Computed properties of Ta6V2Pd (Immm)

Ta6V2Pd was derived from Ta8Pd (I4/mmm; itself a constructed crystal) by replacing 25% of the Ta by V in an ordered pattern.

The geometry is from r2SCAN (500 eV cutoff) under symmetry constraints. Values from the hybrid HSE06, PBEsol and the machine-learned potential PET-OMat-S follow a separate relaxation.

Computing times, on virtual CPUs of a shared AMD EPYC server
Method | k-points | One run
r2SCAN | 10×10×10 | 2.4 min on 1 CPU
PBEsol | 10×10×10 | 1.7 min on 1 CPU
HSE06 | 10×10×10 | 2.1 min on 16 CPUs
PET-OMat-S | n/a | under 1 s on 1 CPU
One run is the wall time to compute the 9-atom cell from scratch, at fixed geometry with those k-points, plus any analysis of its bands, orbitals and charges, which differs between methods.

HSE06 tends to make a metal's bands too wide and its moments too large, so a GGA is often nearer to measurement. The density of states is a broadened average over interpolated bands, and can be 20% or more from the value at the Fermi level itself.

data_Ta6V2Pd
_symmetry_space_group_name_H-M 'Immm'
_symmetry_Int_Tables_number 71
_cell_length_a 3.294
_cell_length_b 9.471
_cell_length_c 9.603
_cell_angle_alpha 90
_cell_angle_beta 90
_cell_angle_gamma 90
loop_
_atom_site_label
_atom_site_fract_x
_atom_site_fract_y
_atom_site_fract_z
Pd1 0 0 0
Ta1 0 0.3286 0.3362
Ta2 0 0 0.3407
V1 0 0.332 0

Property | Method and value
Formation energy (eV/atom) | r2SCAN gives −0.072, HSE06 gives −0.123, PBEsol gives −0.069, PET-OMat-S gives −0.069
Volume per atom (Å³) | r2SCAN gives 16.65, HSE06 gives 16.63, PBEsol gives 16.31, PET-OMat-S gives 16.90
Bulk modulus (GPa) | PET-OMat-S gives 187
Density of states within 0.4 eV of E_F (states/eV per atom) | r2SCAN gives 0.95, HSE06 gives 0.71, PBEsol gives 0.98

It has no band gap in r2SCAN, and the states at the Fermi level are mainly Ta d and V d. It has none in HSE06 either.

At 0 K, PET-OMat-S finds no imaginary vibration in a supercell of 36 atoms. Its r2SCAN energy of mixing from Ta8Pd and V8Pd in the I4/mmm structure is +23 meV/atom.